Relaxed structures from a DFT study of these cases:
- a 2-atom Mo cluster on bare bixbyite In2O3(111)
- a single Mo adatom on bare bixbyite In2O3(111)
- a 3-atom Mo cluster on bare bixbyite In2O3(111)

They can include metastable forms and reference structures, such as a clean host or a free molecule. Learned potentials proposed many of the starting structures, and made any amorphous part.

A slab (In48MoO72, net moment 0.5 μB), relaxed in r2SCAN+rVV10 with the first 40 atoms held:
121
Lattice="14.3236 0 0 -7.1618 12.4046 0 0 0 26.4" pbc="T T F"
O -0.072 6.263 2
O 1.769 9.211 2
O -1.705 9.331 2
O 3.417 6.01 2.369
O -3.668 6.436 2.369
O 0.243 12.359 2.369
O 10.505 0.03 2.508
O 8.788 2.981 2.468
O 1.933 3.287 2.508
O 5.347 3.3 2.468
O 7.343 6.12 2.468
O 9.04 9.083 2.508
In -0.002 8.268 2.784
In 6.966 1.944 2.857
In 9.152 5.06 2.857
In 5.36 5.396 2.857
In -1.804 5.543 2.966
In 3.259 8.071 2.966
In -1.462 11.191 2.966
In 10.611 2.016 3.105
In 3.6 2.203 3.105
In 1.517 5.307 3.093
In 7.267 8.181 3.105
In -3.327 8.433 3.093
In 1.802 11.065 3.093
In 0.326 2.225 3.333
In -5.4 11.005 3.333
In 5.067 11.574 3.333
O 1.904 0.682 3.372
O 12.776 1.308 3.372
O 6.798 10.41 3.372
O 5.116 0.781 3.595
O 11.084 4.04 3.595
O 5.277 7.579 3.595
O -0.347 4.232 3.854
O 3.665 9.989 3.854
O -3.326 10.585 3.854
O 1.596 7.308 4.069
O -1.633 7.364 4.069
O 0.03 10.133 4.069
O 7.247 2.207 4.962
O 5.448 5.023 4.962
O 8.786 5.175 4.963
O 10.488 1.843 5.229
O 3.511 2.397 5.229
O 7.479 8.163 5.229
O 1.928 4.861 5.41
O -3.917 8.3 5.408
O 1.982 11.644 5.408
O 0.298 1.964 5.512
O -5.612 11.16 5.511
O 5.304 11.681 5.51
In 2.114 0.852 5.695
In 5.409 1.303 5.728
In 12.523 1.403 5.695
In 10.486 4.035 5.728
In 5.584 7.066 5.729
In 6.84 10.145 5.696
In 0.029 4.124 5.997
In 7.161 4.135 5.989
In -3.606 10.313 5.997
In 3.568 10.365 5.995
In 1.747 6.926 6.133
In -2.039 7.423 6.133
In 0.284 10.456 6.133
In 8.718 1.154 6.212
In 3.801 4.275 6.212
In 8.961 6.977 6.215
O -1.95 3.443 6.519
O 5.15 8.994 6.52
O -3.207 12.369 6.519
O -0.303 6.228 6.566
O 1.909 9.027 6.562
O -1.616 9.544 6.563
O 6.839 0.072 6.758
O 10.836 5.889 6.76
O 3.802 6.442 6.757
O 5.527 3.101 7.016
O 8.874 3.235 7.018
O 7.083 6.067 7.017
O 1.779 0.978 7.835
O 12.58 1.049 7.834
O 7.109 10.379 7.831
In -0.001 0.003 8.217
O 0.231 3.804 8.294
O -3.975 10.293 8.281
O 3.731 10.696 8.277
O 9.087 0.697 8.35
O 3.221 4.185 8.35
O 9.171 7.531 8.357
O 1.544 6.927 8.618
O -1.934 7.599 8.623
O 0.384 10.278 8.619
In -1.802 3.129 8.662
In -0.334 6.055 8.712
In 2.076 9.086 8.707
In 5.342 9.29 8.667
In -1.754 9.662 8.708
In -3.557 12.388 8.667
In 7.133 0.07 8.897
In 3.654 6.19 8.897
In 10.691 6.15 8.899
In 11.01 0.245 9.091
In 1.88 2.737 9.095
In 8.927 2.923 9.126
In 5.235 3.214 9.123
In 7.327 6.27 9.124
In 8.587 9.425 9.103
O 7.008 2.129 9.542
O -1.98 5.029 9.503
O 8.974 5.003 9.539
O 5.502 5.272 9.54
O 3.785 8.181 9.506
O -1.819 11.596 9.506
O 3.724 1.83 9.646
O 6.879 8.268 9.647
O 10.88 2.294 9.661
O -6.045 10.999 10.633
O 5.385 12.043 10.613
O 0.698 1.631 10.653
Mo 14.298 -0.001 10.866

A slab (In48MoO72), relaxed in PBEsol with the first 40 atoms held:
121
Lattice="14.3236 0 0 -7.1618 12.4046 0 0 0 26.4" pbc="T T F"
O -0.072 6.263 2
O 1.769 9.211 2
O -1.705 9.331 2
O 3.417 6.01 2.369
O -3.668 6.436 2.369
O 0.243 12.359 2.369
O 10.505 0.03 2.508
O 8.788 2.981 2.468
O 1.933 3.287 2.508
O 5.347 3.3 2.468
O 7.343 6.12 2.468
O 9.04 9.083 2.508
In -0.002 8.268 2.784
In 6.966 1.944 2.857
In 9.152 5.06 2.857
In 5.36 5.396 2.857
In -1.804 5.543 2.966
In 3.259 8.071 2.966
In -1.462 11.191 2.966
In 10.611 2.016 3.105
In 3.6 2.203 3.105
In 1.517 5.307 3.093
In 7.267 8.181 3.105
In -3.327 8.433 3.093
In 1.802 11.065 3.093
In 0.326 2.225 3.333
In -5.4 11.005 3.333
In 5.067 11.574 3.333
O 1.904 0.682 3.372
O 12.776 1.308 3.372
O 6.798 10.41 3.372
O 5.116 0.781 3.595
O 11.084 4.04 3.595
O 5.277 7.579 3.595
O -0.347 4.232 3.854
O 3.665 9.989 3.854
O -3.326 10.585 3.854
O 1.596 7.308 4.069
O -1.633 7.364 4.069
O 0.03 10.133 4.069
O 7.244 2.203 4.974
O 5.446 5.026 4.974
O 8.789 5.172 4.974
O 10.494 1.843 5.243
O 3.509 2.391 5.242
O 7.476 8.166 5.242
O 1.926 4.865 5.43
O -3.914 8.3 5.431
O 1.98 11.64 5.431
O 0.298 1.974 5.521
O -5.604 11.155 5.521
O 5.298 11.676 5.521
In 2.1 0.851 5.714
In 5.404 1.303 5.734
In 12.532 1.393 5.716
In 10.488 4.029 5.734
In 5.585 7.069 5.734
In 6.846 10.156 5.714
In 0.024 4.13 6.003
In 7.16 4.134 6.001
In -3.599 10.314 6.003
In 3.568 10.361 6.003
In 1.751 6.93 6.14
In -2.038 7.419 6.14
In 0.279 10.456 6.14
In 8.713 1.157 6.226
In 3.805 4.277 6.225
In 8.96 6.968 6.226
O -1.947 3.434 6.547
O 5.155 9.002 6.545
O -3.217 12.369 6.546
O -0.297 6.234 6.595
O 1.905 9.031 6.593
O -1.617 9.539 6.594
O 6.832 0.068 6.779
O 10.844 5.884 6.78
O 3.802 6.45 6.778
O 5.525 3.099 7.034
O 8.873 3.235 7.035
O 7.081 6.067 7.035
O 1.764 0.969 7.881
O 12.598 1.042 7.883
O 7.116 10.388 7.882
O 0.231 3.809 8.343
O -3.98 10.296 8.342
O 3.743 10.699 8.341
In 7.16 12.402 8.332
O 9.07 0.712 8.374
O 3.243 4.19 8.373
O 9.166 7.499 8.376
In -1.809 3.137 8.692
In -0.334 6.06 8.745
O 1.547 6.929 8.678
O -1.936 7.595 8.68
In 2.073 9.084 8.744
In 5.343 9.268 8.689
In -1.749 9.658 8.745
O 0.381 10.279 8.678
In -3.543 12.398 8.69
In 7.121 0.071 8.924
In 10.696 6.133 8.924
In 3.66 6.197 8.923
In 10.991 0.26 9.108
In 1.891 2.751 9.107
In 8.913 2.924 9.149
In 5.236 3.22 9.148
In 7.33 6.257 9.149
In 8.597 9.389 9.109
O 6.998 2.126 9.593
O -1.971 5.029 9.563
O 8.979 4.998 9.594
O 5.502 5.277 9.593
O 3.786 8.183 9.562
O -1.823 11.593 9.563
O 3.711 1.835 9.699
O 10.874 2.295 9.7
O 6.892 8.27 9.701
O 0.687 1.608 10.761
O -6.103 11 10.762
O 5.421 12.18 10.754
Mo 7.161 12.399 11.014

A slab (In48MoO72), relaxed in rev-vdW-DF2 with the first 40 atoms held:
121
Lattice="14.3236 0 0 -7.1618 12.4046 0 0 0 26.4" pbc="T T F"
O -0.072 6.263 2
O 1.769 9.211 2
O -1.705 9.331 2
O 3.417 6.01 2.369
O -3.668 6.436 2.369
O 0.243 12.359 2.369
O 10.505 0.03 2.508
O 8.788 2.981 2.468
O 1.933 3.287 2.508
O 5.347 3.3 2.468
O 7.343 6.12 2.468
O 9.04 9.083 2.508
In -0.002 8.268 2.784
In 6.966 1.944 2.857
In 9.152 5.06 2.857
In 5.36 5.396 2.857
In -1.804 5.543 2.966
In 3.259 8.071 2.966
In -1.462 11.191 2.966
In 10.611 2.016 3.105
In 3.6 2.203 3.105
In 1.517 5.307 3.093
In 7.267 8.181 3.105
In -3.327 8.433 3.093
In 1.802 11.065 3.093
In 0.326 2.225 3.333
In -5.4 11.005 3.333
In 5.067 11.574 3.333
O 1.904 0.682 3.372
O 12.776 1.308 3.372
O 6.798 10.41 3.372
O 5.116 0.781 3.595
O 11.084 4.04 3.595
O 5.277 7.579 3.595
O -0.347 4.232 3.854
O 3.665 9.989 3.854
O -3.326 10.585 3.854
O 1.596 7.308 4.069
O -1.633 7.364 4.069
O 0.03 10.133 4.069
O 7.251 2.203 4.996
O 5.441 5.02 4.996
O 8.786 5.179 4.997
O 10.491 1.846 5.259
O 3.512 2.392 5.259
O 7.474 8.163 5.259
O 1.927 4.865 5.449
O -3.915 8.299 5.45
O 1.98 11.642 5.45
O 0.292 1.974 5.544
O -5.6 11.16 5.544
O 5.301 11.671 5.544
In 2.096 0.861 5.762
In 5.41 1.295 5.764
In 12.525 1.385 5.762
In 10.493 4.038 5.764
In 5.575 7.068 5.763
In 6.856 10.155 5.762
In 0.019 4.135 6.032
In 7.159 4.134 6.049
In -3.593 10.317 6.032
In 3.566 10.355 6.032
In 1.754 6.941 6.156
In -2.031 7.411 6.155
In 0.269 10.454 6.156
In 8.72 1.158 6.273
In 3.802 4.27 6.272
In 8.956 6.974 6.273
O -1.95 3.433 6.6
O 5.158 9 6.599
O -3.217 12.373 6.6
O -0.288 6.245 6.654
O 1.893 9.034 6.654
O -1.612 9.527 6.654
O 6.831 0.059 6.839
O 10.851 5.888 6.84
O 3.795 6.455 6.839
O 5.529 3.086 7.1
O 8.882 3.246 7.1
O 7.066 6.07 7.1
O 1.757 0.991 7.944
O 12.58 1.027 7.945
O 7.138 10.382 7.944
O 9.077 0.714 8.423
O 0.227 3.814 8.388
O 3.239 4.183 8.422
O 9.161 7.506 8.424
O -3.976 10.298 8.391
O 3.743 10.695 8.391
In 7.158 12.403 8.412
In 3.609 0.002 8.767
In 12.513 3.125 8.767
In -0.329 6.059 8.836
O 1.549 6.934 8.784
O -1.934 7.593 8.786
In 2.073 9.09 8.835
In 5.356 9.273 8.765
In -1.753 9.656 8.836
O 0.378 10.279 8.784
In 7.131 0.063 9.01
In 10.699 6.146 9.01
In 3.648 6.194 9.009
In 10.979 0.24 9.211
In 1.876 2.773 9.207
In 8.921 2.929 9.235
In 5.234 3.211 9.234
In 7.322 6.264 9.235
In 8.621 9.391 9.211
O 7.004 2.122 9.689
O -1.975 5.016 9.655
O 8.979 5.007 9.69
O 5.494 5.275 9.689
O 3.8 8.187 9.654
O -1.833 11.603 9.655
O 3.693 1.839 9.816
O 10.879 2.282 9.816
O 6.903 8.284 9.818
O 0.612 1.657 10.855
O -6.046 11.051 10.859
O 5.418 12.122 10.862
Mo 14.318 0.006 11.118

A slab (In48Mo2O72, net moment 1 μB), relaxed in r2SCAN+rVV10 with the first 40 atoms held:
122
Lattice="14.3236 0 0 -7.1618 12.4046 0 0 0 26.4" pbc="T T F"
O -0.072 6.263 2
O 1.769 9.211 2
O -1.705 9.331 2
O 3.417 6.01 2.369
O -3.668 6.436 2.369
O 0.243 12.359 2.369
O 10.505 0.03 2.508
O 8.788 2.981 2.468
O 1.933 3.287 2.508
O 5.347 3.3 2.468
O 7.343 6.12 2.468
O 9.04 9.083 2.508
In -0.002 8.268 2.784
In 6.966 1.944 2.857
In 9.152 5.06 2.857
In 5.36 5.396 2.857
In -1.804 5.543 2.966
In 3.259 8.071 2.966
In -1.462 11.191 2.966
In 10.611 2.016 3.105
In 3.6 2.203 3.105
In 1.517 5.307 3.093
In 7.267 8.181 3.105
In -3.327 8.433 3.093
In 1.802 11.065 3.093
In 0.326 2.225 3.333
In -5.4 11.005 3.333
In 5.067 11.574 3.333
O 1.904 0.682 3.372
O 12.776 1.308 3.372
O 6.798 10.41 3.372
O 5.116 0.781 3.595
O 11.084 4.04 3.595
O 5.277 7.579 3.595
O -0.347 4.232 3.854
O 3.665 9.989 3.854
O -3.326 10.585 3.854
O 1.596 7.308 4.069
O -1.633 7.364 4.069
O 0.03 10.133 4.069
O 7.234 2.204 4.943
O 5.44 5.041 4.959
O 8.783 5.176 4.956
O 10.516 1.805 5.233
O 3.457 2.37 5.243
O 7.477 8.19 5.237
O 1.924 4.871 5.369
O -3.924 8.31 5.424
O 1.995 11.63 5.396
O 0.296 1.97 5.503
O -5.575 11.16 5.478
O 5.3 11.669 5.493
In 5.377 1.307 5.714
In 10.49 4.008 5.724
In 5.585 7.102 5.747
In 12.566 1.35 5.794
In 6.884 10.204 5.79
In 2.031 0.845 5.859
In 0.018 4.134 5.977
In 7.145 4.139 5.959
In -3.585 10.334 5.978
In 3.599 10.343 5.99
In 1.737 6.921 6.12
In -2.049 7.435 6.123
In 0.308 10.451 6.122
In 8.703 1.147 6.152
In 3.778 4.265 6.193
In 8.944 6.971 6.199
O 12.356 3.397 6.513
O -0.316 6.27 6.514
O 1.927 9.02 6.522
O -1.594 9.55 6.534
O -3.232 12.39 6.533
O 5.216 9.024 6.605
O 6.817 0.06 6.72
O 10.833 5.886 6.734
O 3.791 6.459 6.711
O 5.531 3.094 6.972
O 8.853 3.229 6.963
O 7.066 6.06 7.026
O 7.247 10.52 7.846
O 12.739 0.976 7.934
O 1.689 0.84 8.038
O 0.231 3.919 8.138
O -3.875 10.268 8.223
O 3.705 10.696 8.197
O 9.05 0.694 8.276
O 3.227 4.172 8.307
O 9.062 7.462 8.342
O 1.532 6.947 8.563
O -1.949 7.602 8.592
O 0.42 10.27 8.585
In 3.618 0 8.663
In -1.699 3.105 8.652
In -0.323 6.026 8.655
In 2.125 9.083 8.658
In -1.712 9.656 8.674
In 3.65 6.172 8.839
In 5.408 9.454 8.775
In 7.113 0.08 8.857
In 10.705 6.13 8.862
In 10.968 0.274 8.974
In 7.184 12.36 8.984
In 8.94 2.884 9.057
In 5.221 3.206 9.075
In 7.392 6.11 9.143
In 8.738 9.443 9.086
In 1.841 2.816 9.328
O 3.811 8.152 9.438
O 7.022 2.134 9.489
O 10.893 2.334 9.497
O 9.064 4.923 9.492
O -1.966 5.031 9.474
O 5.505 5.252 9.46
O -1.798 11.567 9.495
O 3.805 1.81 9.622
O 7.224 7.242 10.926
O 4.358 12.028 10.878
Mo 6.942 9.013 11.08
Mo 6.062 11.788 11.46
O -0.132 0.55 12.214
O 6.303 10.114 12.401

A slab (In48Mo2O72, net moment 1.1 μB), relaxed in PBEsol with the first 40 atoms held:
122
Lattice="14.3236 0 0 -7.1618 12.4046 0 0 0 26.4" pbc="T T F"
O -0.072 6.263 2
O 1.769 9.211 2
O -1.705 9.331 2
O 3.417 6.01 2.369
O -3.668 6.436 2.369
O 0.243 12.359 2.369
O 10.505 0.03 2.508
O 8.788 2.981 2.468
O 1.933 3.287 2.508
O 5.347 3.3 2.468
O 7.343 6.12 2.468
O 9.04 9.083 2.508
In -0.002 8.268 2.784
In 6.966 1.944 2.857
In 9.152 5.06 2.857
In 5.36 5.396 2.857
In -1.804 5.543 2.966
In 3.259 8.071 2.966
In -1.462 11.191 2.966
In 10.611 2.016 3.105
In 3.6 2.203 3.105
In 1.517 5.307 3.093
In 7.267 8.181 3.105
In -3.327 8.433 3.093
In 1.802 11.065 3.093
In 0.326 2.225 3.333
In -5.4 11.005 3.333
In 5.067 11.574 3.333
O 1.904 0.682 3.372
O 12.776 1.308 3.372
O 6.798 10.41 3.372
O 5.116 0.781 3.595
O 11.084 4.04 3.595
O 5.277 7.579 3.595
O -0.347 4.232 3.854
O 3.665 9.989 3.854
O -3.326 10.585 3.854
O 1.596 7.308 4.069
O -1.633 7.364 4.069
O 0.03 10.133 4.069
O 7.234 2.202 4.96
O 5.457 5.051 4.967
O 8.789 5.179 4.971
O 10.521 1.823 5.249
O 3.466 2.373 5.249
O 7.473 8.187 5.246
O 1.914 4.87 5.406
O -3.922 8.303 5.441
O 1.993 11.63 5.417
O 0.296 1.98 5.523
O -5.571 11.152 5.483
O 5.296 11.667 5.503
In 5.383 1.304 5.726
In 10.491 4.015 5.733
In 2.037 0.832 5.812
In 12.561 1.347 5.81
In 5.591 7.114 5.756
In 6.876 10.2 5.788
In 0.009 4.134 5.991
In 7.154 4.14 5.982
In -3.583 10.327 5.99
In 3.594 10.343 6.008
In 1.733 6.928 6.134
In -2.052 7.423 6.133
In 0.297 10.455 6.129
In 8.707 1.149 6.181
In 3.805 4.285 6.17
In 8.94 6.97 6.227
O -1.953 3.41 6.551
O -0.319 6.241 6.57
O 1.908 9.025 6.561
O 5.208 9.031 6.637
O -1.596 9.537 6.567
O -3.244 12.395 6.563
O 3.792 6.469 6.722
O 6.814 0.056 6.75
O 10.832 5.886 6.772
O 5.525 3.096 6.999
O 8.857 3.231 6.996
O 7.062 6.06 7.056
O 7.255 10.51 7.844
O 1.663 0.843 8.037
O 12.711 0.989 7.974
O 3.695 10.703 8.247
O 9.032 0.712 8.323
O 0.231 3.85 8.291
O 3.26 4.208 8.294
O -3.881 10.266 8.256
O 9.051 7.456 8.385
O 1.54 6.936 8.612
In -1.781 3.113 8.686
In -0.339 6.061 8.717
O -1.955 7.601 8.657
In 2.105 9.092 8.702
In -1.723 9.66 8.713
O 0.397 10.275 8.652
In -3.549 12.393 8.694
In 5.401 9.457 8.818
In 7.1 0.072 8.894
In 10.695 6.129 8.905
In 3.676 6.219 8.855
In 10.945 0.275 9.033
In 1.91 2.784 9.019
In 7.147 12.314 8.971
In 8.908 2.892 9.099
In 5.229 3.216 9.107
In 8.725 9.439 9.12
In 7.385 6.121 9.184
O -1.964 5.032 9.536
O 5.489 5.265 9.528
O 3.794 8.18 9.513
O 6.989 2.125 9.561
O 10.855 2.328 9.596
O 9.051 4.93 9.566
O -1.822 11.581 9.562
O 3.71 1.85 9.671
O 4.458 12.092 10.937
O 7.198 7.273 10.988
Mo 6.946 9.037 11.104
Mo 6.154 11.825 11.491
O 0.013 0.611 12.15
O 6.389 10.167 12.441

A slab (In48Mo2O72, net moment 1 μB), relaxed in rev-vdW-DF2 with the first 40 atoms held:
122
Lattice="14.3236 0 0 -7.1618 12.4046 0 0 0 26.4" pbc="T T F"
O -0.072 6.263 2
O 1.769 9.211 2
O -1.705 9.331 2
O 3.417 6.01 2.369
O -3.668 6.436 2.369
O 0.243 12.359 2.369
O 10.505 0.03 2.508
O 8.788 2.981 2.468
O 1.933 3.287 2.508
O 5.347 3.3 2.468
O 7.343 6.12 2.468
O 9.04 9.083 2.508
In -0.002 8.268 2.784
In 6.966 1.944 2.857
In 9.152 5.06 2.857
In 5.36 5.396 2.857
In -1.804 5.543 2.966
In 3.259 8.071 2.966
In -1.462 11.191 2.966
In 10.611 2.016 3.105
In 3.6 2.203 3.105
In 1.517 5.307 3.093
In 7.267 8.181 3.105
In -3.327 8.433 3.093
In 1.802 11.065 3.093
In 0.326 2.225 3.333
In -5.4 11.005 3.333
In 5.067 11.574 3.333
O 1.904 0.682 3.372
O 12.776 1.308 3.372
O 6.798 10.41 3.372
O 5.116 0.781 3.595
O 11.084 4.04 3.595
O 5.277 7.579 3.595
O -0.347 4.232 3.854
O 3.665 9.989 3.854
O -3.326 10.585 3.854
O 1.596 7.308 4.069
O -1.633 7.364 4.069
O 0.03 10.133 4.069
O 7.238 2.201 4.975
O 5.438 5.039 4.991
O 8.785 5.184 4.988
O 10.515 1.816 5.26
O 3.462 2.368 5.27
O 7.474 8.189 5.263
O 1.923 4.871 5.413
O 1.997 11.629 5.436
O 0.286 1.974 5.537
O -3.925 8.308 5.463
O -5.569 11.168 5.51
O 5.303 11.66 5.524
In 5.383 1.3 5.752
In 10.49 4.019 5.76
In 5.579 7.103 5.784
In 2.025 0.854 5.923
In 12.557 1.339 5.858
In 6.896 10.204 5.86
In 0.013 4.135 6.022
In 7.146 4.139 6.019
In -3.579 10.337 6.019
In 3.602 10.335 6.037
In 1.742 6.933 6.148
In -2.045 7.423 6.149
In 0.297 10.451 6.148
In 8.71 1.149 6.221
In 3.782 4.26 6.255
In 8.936 6.978 6.274
O 12.354 3.403 6.586
O -0.309 6.269 6.597
O 1.913 9.025 6.606
O -1.588 9.536 6.612
O -3.233 12.396 6.614
O 5.217 9.02 6.681
O 6.817 0.054 6.804
O 10.833 5.89 6.825
O 3.788 6.46 6.791
O 8.861 3.237 7.049
O 5.531 3.083 7.059
O 7.057 6.062 7.107
O 7.263 10.519 7.935
O 12.726 0.972 8.025
O 1.681 0.87 8.133
O 0.23 3.897 8.245
O -3.869 10.269 8.299
O 3.714 10.689 8.291
O 9.053 0.702 8.362
O 3.235 4.169 8.392
O 9.047 7.466 8.447
In -1.731 3.106 8.745
O 1.539 6.947 8.687
O -1.948 7.596 8.723
O 0.414 10.274 8.72
In 3.62 0.008 8.767
In -0.321 6.037 8.772
In 2.121 9.09 8.777
In -1.714 9.652 8.785
In 3.648 6.182 8.945
In 5.427 9.44 8.888
In 7.117 0.067 8.971
In 10.705 6.136 8.98
In 10.959 0.259 9.1
In 7.177 12.35 9.095
In 8.938 2.892 9.17
In 5.226 3.2 9.19
In 8.761 9.453 9.224
In 7.382 6.127 9.254
In 1.845 2.826 9.391
O 7.021 2.124 9.638
O 9.057 4.935 9.644
O -1.96 5.024 9.62
O 5.499 5.257 9.608
O 3.815 8.159 9.593
O -1.81 11.57 9.643
O 10.89 2.321 9.668
O 3.774 1.819 9.793
O 4.387 12.029 11.027
O 7.227 7.257 11.099
Mo 6.963 9.027 11.213
Mo 6.096 11.819 11.608
O -0.086 0.621 12.309
O 6.359 10.148 12.55

A slab (In48Mo3O72, net moment 0.5 μB), relaxed in r2SCAN+rVV10 with the first 40 atoms held:
123
Lattice="14.3236 0 0 -7.1618 12.4046 0 0 0 26.4" pbc="T T F"
O -0.072 6.263 2
O 1.769 9.211 2
O -1.705 9.331 2
O 3.417 6.01 2.369
O -3.668 6.436 2.369
O 0.243 12.359 2.369
O 10.505 0.03 2.508
O 8.788 2.981 2.468
O 1.933 3.287 2.508
O 5.347 3.3 2.468
O 7.343 6.12 2.468
O 9.04 9.083 2.508
In -0.002 8.268 2.784
In 6.966 1.944 2.857
In 9.152 5.06 2.857
In 5.36 5.396 2.857
In -1.804 5.543 2.966
In 3.259 8.071 2.966
In -1.462 11.191 2.966
In 10.611 2.016 3.105
In 3.6 2.203 3.105
In 1.517 5.307 3.093
In 7.267 8.181 3.105
In -3.327 8.433 3.093
In 1.802 11.065 3.093
In 0.326 2.225 3.333
In -5.4 11.005 3.333
In 5.067 11.574 3.333
O 1.904 0.682 3.372
O 12.776 1.308 3.372
O 6.798 10.41 3.372
O 5.116 0.781 3.595
O 11.084 4.04 3.595
O 5.277 7.579 3.595
O -0.347 4.232 3.854
O 3.665 9.989 3.854
O -3.326 10.585 3.854
O 1.596 7.308 4.069
O -1.633 7.364 4.069
O 0.03 10.133 4.069
O 5.432 5.037 4.948
O 7.24 2.207 4.954
O 8.789 5.163 4.951
O 10.503 1.821 5.229
O 3.471 2.383 5.23
O 7.485 8.217 5.25
O 1.909 4.861 5.391
O -3.906 8.299 5.383
O 1.999 11.644 5.419
O 0.298 1.982 5.49
O -5.597 11.149 5.499
O 5.301 11.653 5.481
In 5.388 1.312 5.719
In 10.492 4.004 5.723
In 5.591 7.111 5.738
In 2.053 0.842 5.779
In 12.561 1.344 5.752
In 6.877 10.213 5.875
In -0.004 4.135 5.99
In 7.144 4.144 5.951
In -3.59 10.316 5.975
In 3.597 10.344 5.994
In 1.732 6.916 6.129
In -2.037 7.431 6.124
In 0.307 10.455 6.122
In 8.72 1.164 6.191
In 3.775 4.273 6.183
In 8.97 6.975 6.188
O 12.358 3.377 6.521
O -0.315 6.251 6.527
O 1.919 9.02 6.516
O -1.584 9.545 6.529
O -3.213 12.384 6.5
O 5.203 9.025 6.614
O 6.846 0.076 6.732
O 10.866 5.865 6.691
O 3.804 6.44 6.719
O 5.505 3.115 6.974
O 8.851 3.247 7.008
O 7.074 6.057 6.965
O 12.634 0.91 7.829
O 1.697 0.887 7.894
O 7.118 10.573 8.031
O 0.159 3.92 8.188
O -3.916 10.261 8.174
O 3.636 10.683 8.221
O 9.09 0.837 8.349
O 3.157 4.16 8.333
O 9.222 7.455 8.29
O 1.555 6.931 8.516
O -1.926 7.591 8.605
O 0.412 10.29 8.585
In -3.596 12.36 8.627
In 12.528 3.068 8.683
In -0.343 6.04 8.695
In 2.096 9.073 8.654
In -1.764 9.656 8.671
In 10.756 6.026 8.845
In 3.649 6.188 8.844
In 5.364 9.387 8.821
In -0.026 0.115 8.911
In 7.121 0.057 8.857
In 10.984 0.178 9.078
In 8.716 2.935 9.121
In 5.131 3.203 9.067
In 7.326 6.244 9.059
In 8.661 9.341 9.123
In 1.799 2.732 9.198
O 6.858 2.077 9.476
O 8.937 4.976 9.477
O 5.48 5.244 9.47
O 3.776 8.166 9.477
O -1.822 11.576 9.461
O 3.731 1.774 9.598
O 6.896 8.185 9.562
O 5.548 10.657 10.596
O 9.814 2.439 10.869
Mo 11.511 1.96 11.139
Mo 0.072 1.696 11.29
Mo 5.848 12.057 11.667
O -1.171 2.864 11.895
O 0.378 0.264 12.454
O 11.664 0.583 12.532

A slab (In48Mo3O72), relaxed in PBEsol with the first 40 atoms held:
123
Lattice="14.3236 0 0 -7.1618 12.4046 0 0 0 26.4" pbc="T T F"
O -0.072 6.263 2
O 1.769 9.211 2
O -1.705 9.331 2
O 3.417 6.01 2.369
O -3.668 6.436 2.369
O 0.243 12.359 2.369
O 10.505 0.03 2.508
O 8.788 2.981 2.468
O 1.933 3.287 2.508
O 5.347 3.3 2.468
O 7.343 6.12 2.468
O 9.04 9.083 2.508
In -0.002 8.268 2.784
In 6.966 1.944 2.857
In 9.152 5.06 2.857
In 5.36 5.396 2.857
In -1.804 5.543 2.966
In 3.259 8.071 2.966
In -1.462 11.191 2.966
In 10.611 2.016 3.105
In 3.6 2.203 3.105
In 1.517 5.307 3.093
In 7.267 8.181 3.105
In -3.327 8.433 3.093
In 1.802 11.065 3.093
In 0.326 2.225 3.333
In -5.4 11.005 3.333
In 5.067 11.574 3.333
O 1.904 0.682 3.372
O 12.776 1.308 3.372
O 6.798 10.41 3.372
O 5.116 0.781 3.595
O 11.084 4.04 3.595
O 5.277 7.579 3.595
O -0.347 4.232 3.854
O 3.665 9.989 3.854
O -3.326 10.585 3.854
O 1.596 7.308 4.069
O -1.633 7.364 4.069
O 0.03 10.133 4.069
O 7.236 2.196 4.974
O 5.43 5.034 4.965
O 8.784 5.142 4.962
O 10.498 1.826 5.241
O 3.482 2.37 5.246
O 7.482 8.208 5.259
O 1.908 4.869 5.426
O -3.909 8.304 5.41
O 1.986 11.637 5.439
O 0.302 1.997 5.507
O -5.584 11.137 5.522
O 5.293 11.664 5.492
In 5.388 1.3 5.733
In 10.491 3.992 5.728
In 5.59 7.107 5.746
In 2.053 0.84 5.791
In 12.562 1.361 5.753
In 6.861 10.221 5.835
In 7.134 4.131 5.98
In -0.006 4.151 6.003
In -3.57 10.314 5.998
In 3.592 10.35 6.007
In 1.762 6.934 6.133
In -2.046 7.41 6.103
In 0.287 10.442 6.143
In 8.717 1.158 6.221
In 3.778 4.266 6.213
In 8.966 6.94 6.17
O -1.951 3.397 6.524
O -0.299 6.294 6.555
O 1.917 9.032 6.559
O 5.215 9.035 6.641
O -1.604 9.485 6.64
O -3.212 12.36 6.551
O 10.88 5.863 6.7
O 6.842 0.059 6.768
O 3.814 6.439 6.751
O 5.496 3.104 7.014
O 8.851 3.247 7.047
O 7.069 6.055 6.995
O 12.608 0.969 7.849
O 1.712 0.914 7.923
O 7.1 10.62 8.054
O 0.134 3.996 8.263
O 9.223 7.379 8.285
O -3.962 10.264 8.324
O 3.656 10.699 8.266
O 9.085 0.837 8.392
O 3.166 4.164 8.383
O 1.606 6.957 8.574
In 12.461 3.149 8.717
In -0.275 6.091 8.703
In 2.115 9.095 8.706
O 0.407 10.279 8.666
In -3.572 12.392 8.681
In 8.611 9.283 8.848
In 5.364 9.409 8.85
In -1.733 9.585 8.804
In 7.11 0.04 8.902
In -0.05 0.189 8.906
In 10.749 5.931 8.873
In 3.672 6.203 8.884
O -1.911 7.476 8.914
In 10.988 0.211 9.106
In 5.125 3.206 9.117
In 7.321 6.234 9.095
In 1.79 2.749 9.233
In 8.697 2.921 9.171
O 6.841 2.063 9.545
O 5.484 5.257 9.546
O 3.81 8.186 9.548
O -1.837 11.554 9.525
O 8.918 4.96 9.581
O 6.965 8.241 9.62
O 3.702 1.794 9.707
O 5.565 10.726 10.662
O 9.858 2.321 10.873
Mo 11.564 1.907 11.222
Mo 0.009 1.691 11.292
Mo 5.808 12.086 11.767
O -1.209 2.927 11.866
O 0.333 0.281 12.513
O 11.589 0.553 12.643
